Relaxed crystal structures

Ca4GaSn3 (Pmm2), relaxed in r2SCAN:
{"group": "Pmm2", "cell": {"a": 4.37, "b": 4.721, "c": 11.389}, "sites": [["Ca", "1a", 0, 0, 0], ["Ca", "1b", 0, 0.5, 0.4868], ["Ca", "1c", 0.5, 0, 0.7186], ["Ca", "1d", 0.5, 0.5, 0.2243], ["Ga", "1a", 0, 0, 0.2773], ["Sn", "1b", 0, 0.5, 0.7738], ["Sn", "1c", 0.5, 0, 0.4304], ["Sn", "1d", 0.5, 0.5, 0.9404]]}

Ca4TlPb3 (I4/mmm), relaxed in r2SCAN:
{"group": "I4/mmm", "cell": {"a": 7.139, "c": 9.166}, "sites": [["Ca", "8f", 0.25, 0.25, 0.25], ["Tl", "2a", 0, 0, 0], ["Pb", "2b", 0, 0, 0.5], ["Pb", "4c", 0, 0.5, 0]]}

Ca4TlPb3 (Im-3m), relaxed in r2SCAN:
{"group": "Im-3m", "cell": {"a": 7.812}, "sites": [["Ca", "8c", 0.25, 0.25, 0.25], ["Tl", "2a", 0, 0, 0], ["Pb", "6b", 0, 0.5, 0.5]]}

Ca4TlPb3 (Im-3m), relaxed in PBEsol:
{"group": "Im-3m", "cell": {"a": 7.732}, "sites": [["Ca", "8c", 0.25, 0.25, 0.25], ["Tl", "2a", 0, 0, 0], ["Pb", "6b", 0, 0.5, 0.5]]}

Ca4InPb3 (Im-3m), relaxed in r2SCAN:
{"group": "Im-3m", "cell": {"a": 7.802}, "sites": [["Ca", "8c", 0.25, 0.25, 0.25], ["In", "2a", 0, 0, 0], ["Pb", "6b", 0, 0.5, 0.5]]}

Ca4TlPb3 (R-3m), relaxed in r2SCAN:
{"group": "R-3m", "cell": {"a": 5.501, "c": 27.257}, "sites": [["Tl", "3a", 0, 0, 0], ["Pb", "3b", 0, 0, 0.5], ["Pb", "6c", 0, 0, 0.2526], ["Ca", "6c", 0, 0, 0.1256], ["Ca", "6c", 0, 0, 0.3758]]}

Sr4TlPb3 (Im-3m), relaxed in r2SCAN:
{"group": "Im-3m", "cell": {"a": 8.202}, "sites": [["Sr", "8c", 0.25, 0.25, 0.25], ["Tl", "2a", 0, 0, 0], ["Pb", "6b", 0, 0.5, 0.5]]}

Mg4TlPb3 (Im-3m), relaxed in r2SCAN:
{"group": "Im-3m", "cell": {"a": 7.393}, "sites": [["Mg", "8c", 0.25, 0.25, 0.25], ["Tl", "2a", 0, 0, 0], ["Pb", "6b", 0, 0.5, 0.5]]}

Ca4TlPb3 (P4/mmm), relaxed in r2SCAN:
{"group": "P4/mmm", "cell": {"a": 3.818, "c": 16.299}, "sites": [["Tl", "1a", 0, 0, 0], ["Pb", "1b", 0, 0, 0.5], ["Pb", "2g", 0, 0, 0.2405], ["Ca", "2h", 0.5, 0.5, 0.1188], ["Ca", "2h", 0.5, 0.5, 0.3699]]}

Ca4TlPb3 (P4/mmm), relaxed in r2SCAN:
{"group": "P4/mmm", "cell": {"a": 7.854, "c": 3.859}, "sites": [["Tl", "1a", 0, 0, 0], ["Pb", "1c", 0.5, 0.5, 0], ["Pb", "2f", 0, 0.5, 0], ["Ca", "4k", 0.2496, 0.2496, 0.5]]}

Ca4TlSn3 (P4/mmm), relaxed in r2SCAN:
{"group": "P4/mmm", "cell": {"a": 7.647, "c": 3.909}, "sites": [["Tl", "1a", 0, 0, 0], ["Sn", "1c", 0.5, 0.5, 0], ["Sn", "2f", 0, 0.5, 0], ["Ca", "4k", 0.2526, 0.2526, 0.5]]}

Ca4TlPb3 (P4/mmm), relaxed in r2SCAN:
{"group": "P4/mmm", "cell": {"a": 5.549, "c": 7.74}, "sites": [["Tl", "1a", 0, 0, 0], ["Pb", "1c", 0.5, 0.5, 0], ["Pb", "1b", 0, 0, 0.5], ["Pb", "1d", 0.5, 0.5, 0.5], ["Ca", "4i", 0, 0.5, 0.2505]]}

Ca4TlPb3 (Cmmm), relaxed in r2SCAN:
{"group": "Cmmm", "cell": {"a": 9.12, "b": 7.181, "c": 7.144}, "sites": [["Tl", "2a", 0, 0, 0], ["Pb", "2b", 0.5, 0, 0], ["Pb", "2c", 0.5, 0, 0.5], ["Pb", "2d", 0, 0, 0.5], ["Ca", "8m", 0.25, 0.25, 0.2509]]}
